Relaxed point defects in Zr5Ge4 (Pnma)

Each is one defect in a periodic cell, named by the atoms that it adds and removes. Nearby atoms may have rearranged, and its site needn't be the most stable one. Unless it was free, the lattice is the bulk crystal's, which may come from another functional.

One interstitial O atom (Ge32OZr40), relaxed in r2SCAN with the lattice free:
73
Lattice="-6.9946 -13.6278 -0.0169 14.0788 13.5725 -7.1841 28.1836 27.1495 0.0593" pbc="T T T"
Zr 9.383 3.356 -7.187
Ge 11.671 7.399 -6.918
Ge 19.024 12.971 -6.949
Ge 25.998 20.869 -6.939
Ge 33.098 26.567 -6.909
Ge 14.437 10.185 -6.38
Ge 28.511 23.748 -6.361
Ge 18.981 16.979 -6.173
Ge 33.064 30.51 -6.144
Zr 16.593 11.873 -5.994
Zr 21.169 19.072 -5.987
Zr 23.525 22.03 -5.99
Zr 30.663 25.444 -5.951
Zr 7.005 1.272 -5.927
Zr 21.112 14.782 -5.895
Zr 35.184 32.606 -5.92
Zr 37.564 35.625 -5.891
Zr 10.564 5.434 -4.902
Zr 13.042 8.42 -4.851
Zr 17.559 14.891 -4.88
Zr 24.604 18.942 -4.885
Zr 13.02 11.909 -4.802
Zr 27.143 22 -4.79
Zr 27.118 25.474 -4.78
Zr 31.639 28.462 -4.828
Ge 8.405 3.375 -4.618
Ge 22.485 16.916 -4.601
Ge 10.902 10.172 -4.426
Ge 24.994 23.738 -4.41
Ge 15.49 12.985 -3.857
Ge 8.365 7.302 -3.794
Ge 22.471 20.877 -3.836
Ge 29.57 26.582 -3.807
Zr 5.832 3.373 -3.603
Zr 15.351 10.128 -3.59
Zr 19.918 16.934 -3.592
Zr 29.433 23.726 -3.553
Ge 26.775 19.711 -3.5
Ge 5.681 0.502 -3.362
Ge 12.812 6.19 -3.388
Ge 19.783 14.078 -3.338
Ge 10.252 3.36 -2.772
Ge 24.375 16.937 -2.725
Ge 12.767 10.139 -2.591
Ge 26.847 23.738 -2.547
Zr 8.169 1.574 -2.43
Zr 22.242 15.183 -2.365
Zr 3.612 -1.369 -2.342
Zr 8.028 5.114 -2.263
Zr 10.621 8.078 -2.301
Zr 17.703 12.209 -2.312
Zr 22.23 18.66 -2.338
Zr 24.703 21.655 -2.296
Zr 14.168 8.043 -1.261
Zr 14.161 12.234 -1.277
Zr -2.223 -8.448 -1.201
Zr 0.012 -5.489 -1.223
Zr 4.56 1.625 -1.223
Zr 11.785 5.023 -1.227
Zr 18.679 15.218 -1.205
Zr 28.247 25.835 -1.242
Ge 2.205 -3.443 -1.045
Ge 16.296 10.13 -1.008
Ge 6.745 3.158 -0.805
O 6.759 6.087 -0.839
Ge 20.846 16.904 -0.79
Ge 2.135 0.536 -0.251
Ge 9.536 6.178 -0.227
Ge 16.259 14.085 -0.248
Ge 23.381 19.802 -0.227
Zr 9.383 3.338 0.018
Zr 11.798 10.161 -0.023
Zr 25.883 23.77 0.015
